Relaxed point defects in GeSnSe2 (R3m)

Each is one defect in a periodic cell, named by the atoms that it adds and removes. Nearby atoms may have rearranged, and its site needn't be the most stable one. Unless it was free, the lattice is the bulk crystal's, which may come from another functional.

Se in place of one Sn atom (Ge12Se25Sn11, charge +1, atomic moments summing to 0.7 μB), loosely relaxed in r2SCAN+rVV10:
48
Lattice="-8.1176 2.3433 -7.0232 -2.0294 -8.2017 -7.0232 -10.147 1.1717 7.0232" pbc="T T T"
Sn -10.196 -3.535 -10.551
Se -5.99 -5.819 -8.992
Se -8.041 -2.269 -8.992
Se -10.037 -5.788 -8.941
Se -12.075 -2.284 -8.929
Ge -6.216 -1.182 -7.15
Ge -12.276 -4.762 -7.132
Ge -8.249 -4.77 -7.069
Ge -4.152 -4.809 -7.128
Ge -16.316 -4.706 -7.042
Ge -10.225 -1.327 -7.028
Ge -8.235 2.262 -7.029
Se -5.912 -3.402 -5.877
Se -14.122 -3.469 -5.762
Se -8.103 -6.974 -5.677
Se -3.995 -6.96 -5.72
Se -18.201 -3.483 -5.712
Se -10.095 -3.542 -5.679
Se -8.005 0.025 -5.73
Se -12.061 0.059 -5.635
Sn -12.222 -2.359 -3.654
Sn -14.237 1.15 -3.66
Sn -14.222 -5.9 -3.609
Sn -6.167 -5.834 -3.555
Sn -16.269 -2.368 -3.577
Sn -8.137 -2.434 -3.551
Sn -10.185 1.143 -3.597
Sn -4.08 -2.363 -3.52
Sn -6.124 1.14 -3.531
Se -10.602 -6.086 -3.079
Se -14.107 -1.109 -2.122
Se -10.044 -1.148 -2.029
Se -1.949 -1.129 -1.995
Se -12.099 2.421 -2.031
Se -6.003 -1.11 -1.919
Se -16.182 2.384 -1.875
Se -12.123 -4.619 -1.832
Se -7.944 -4.59 -1.835
Ge -6.219 -3.601 -0.147
Ge -8.216 -0.078 -0.116
Ge -10.201 -3.59 -0.005
Ge -12.236 -0.036 -0.027
Ge -4.217 -0.014 -0.002
Se -10.172 1.147 1.132
Se -12.048 -2.274 1.338
Se -8.029 -2.292 1.281
Se -14.08 1.266 1.339
Sn -10.187 -1.181 3.399

Ge in place of one Se atom (Ge13Se23Sn12, charge -2), relaxed in r2SCAN+rVV10:
48
Lattice="-8.1176 2.3433 -7.0232 -2.0294 -8.2017 -7.0232 -10.147 1.1717 7.0232" pbc="T T T"
Ge -10.124 -5.853 -13.956
Sn -10.098 -3.624 -10.692
Se -10.052 -5.797 -8.983
Se -6.026 -5.807 -9.017
Se -8.039 -2.312 -9.039
Se -12.12 -2.295 -8.939
Ge -8.208 -4.754 -7.094
Ge -12.287 -4.723 -7.11
Ge -4.176 -4.735 -7.113
Ge -6.167 -1.255 -7.107
Ge -10.255 -1.231 -7.106
Ge -16.463 -4.692 -6.983
Se -6.016 -3.472 -5.767
Se -8.013 -6.982 -5.739
Se -4.019 -6.944 -5.741
Se -14.091 -3.48 -5.73
Se -10.05 -3.445 -5.736
Se -8.005 0.002 -5.743
Se -12.079 0.058 -5.72
Ge -18.262 -3.52 -5.6
Sn -16.407 -2.452 -3.72
Sn -6.158 1.252 -3.659
Sn -14.259 -5.912 -3.594
Sn -10.201 -5.894 -3.568
Sn -12.245 -2.398 -3.559
Sn -10.176 1.154 -3.578
Sn -6.129 -5.876 -3.519
Sn -8.144 -2.369 -3.514
Sn -4.103 -2.38 -3.528
Sn -14.289 1.13 -3.549
Se -12.094 -4.658 -1.951
Se -10.064 -1.091 -1.966
Se -1.979 -1.137 -1.987
Se -12.066 2.381 -1.964
Se -8.058 -4.642 -1.896
Se -6.017 -1.152 -1.912
Se -14.098 -1.11 -1.938
Se -16.159 2.415 -1.937
Ge -6.151 -3.551 -0.098
Ge -12.299 -0.073 -0.096
Ge -8.21 -0.09 -0.081
Ge -4.154 -0.075 -0.083
Ge -10.251 -3.719 0.049
Se -12.109 -2.288 1.305
Se -8.046 -2.269 1.3
Se -14.137 1.201 1.291
Se -10.041 1.235 1.296
Sn -10.221 -1.191 3.42

Sn in place of one Se atom (Ge12Se23Sn13, charge -2), loosely relaxed in r2SCAN+rVV10:
48
Lattice="-8.1176 2.3433 -7.0232 -2.0294 -8.2017 -7.0232 -10.147 1.1717 7.0232" pbc="T T T"
Sn -10.124 -3.619 -10.621
Se -10.06 -5.797 -8.956
Se -6.034 -5.809 -9.012
Se -8.044 -2.319 -9.032
Se -12.165 -2.28 -8.901
Ge -16.352 -4.788 -7.051
Ge -8.198 -4.753 -7.09
Ge -12.263 -4.719 -7.084
Ge -4.178 -4.738 -7.12
Ge -6.173 -1.259 -7.115
Ge -10.246 -1.22 -7.096
Ge -8.193 2.297 -6.996
Se -4.048 -6.956 -5.759
Se -6.022 -3.477 -5.777
Se -8.026 -0.014 -5.76
Se -8.016 -6.99 -5.737
Se -14.065 -3.507 -5.719
Se -10.055 -3.445 -5.734
Se -12.077 0.062 -5.718
Sn -18.261 -3.522 -5.61
Sn -16.355 -2.424 -3.652
Sn -14.261 -5.909 -3.625
Sn -10.189 -5.892 -3.554
Sn -12.234 -2.388 -3.56
Sn -10.166 1.16 -3.606
Sn -6.175 1.235 -3.594
Sn -6.127 -5.872 -3.533
Sn -8.138 -2.364 -3.526
Sn -4.119 -2.39 -3.508
Sn -14.274 1.132 -3.547
Se -12.103 -4.652 -1.958
Se -10.054 -1.074 -1.993
Se -1.996 -1.148 -2.014
Se -12.047 2.383 -1.994
Se -8.054 -4.637 -1.909
Se -6.027 -1.202 -1.87
Se -14.087 -1.105 -1.915
Se -16.151 2.405 -1.943
Ge -6.147 -3.544 -0.093
Ge -12.289 -0.068 -0.106
Ge -8.197 -0.076 -0.063
Ge -4.141 -0.07 -0.078
Ge -10.274 -3.575 -0.02
Se -12.127 -2.268 1.305
Se -8.061 -2.238 1.306
Se -14.133 1.173 1.289
Se -10.041 1.235 1.325
Sn -10.219 -1.193 3.398

Sn in place of one Se atom (Ge12Se23Sn13, charge -1, atomic moments summing to 0.6 μB), loosely relaxed in r2SCAN+rVV10:
48
Lattice="-8.1176 2.3433 -7.0232 -2.0294 -8.2017 -7.0232 -10.147 1.1717 7.0232" pbc="T T T"
Sn -10.141 -3.601 -10.625
Se -10.076 -5.821 -8.989
Se -6.035 -5.802 -8.993
Se -8.048 -2.313 -9.015
Se -12.145 -2.285 -8.933
Ge -12.243 -4.716 -7.063
Ge -8.195 -4.749 -7.108
Ge -4.177 -4.745 -7.122
Ge -6.17 -1.26 -7.119
Ge -10.25 -1.223 -7.093
Ge -16.313 -4.817 -7.049
Ge -8.206 2.278 -6.943
Se -8.038 -7.005 -5.75
Se -14.099 -3.502 -5.752
Se -6.033 -3.488 -5.792
Se -4.04 -6.955 -5.732
Se -10.08 -3.45 -5.741
Se -12.099 0.044 -5.738
Se -8.018 -0.016 -5.733
Sn -18.241 -3.516 -5.639
Sn -14.25 -5.889 -3.592
Sn -16.31 -2.384 -3.608
Sn -12.22 -2.376 -3.557
Sn -10.193 1.138 -3.621
Sn -6.168 1.197 -3.595
Sn -10.186 -5.887 -3.539
Sn -6.129 -5.867 -3.545
Sn -8.142 -2.381 -3.536
Sn -4.105 -2.369 -3.513
Sn -14.256 1.146 -3.544
Se -12.101 -4.636 -1.973
Se -10.067 -1.105 -2.019
Se -1.989 -1.135 -2.004
Se -16.146 2.4 -1.952
Se -12.075 2.377 -2.025
Se -8.05 -4.637 -1.908
Se -6.035 -1.151 -1.9
Se -14.105 -1.109 -1.918
Ge -6.158 -3.572 -0.094
Ge -12.29 -0.07 -0.07
Ge -4.145 -0.069 -0.075
Ge -10.259 -3.519 -0.001
Ge -8.184 -0.052 -0.042
Se -12.117 -2.276 1.307
Se -8.068 -2.273 1.273
Se -14.133 1.17 1.291
Se -10.049 1.242 1.334
Sn -10.21 -1.188 3.426
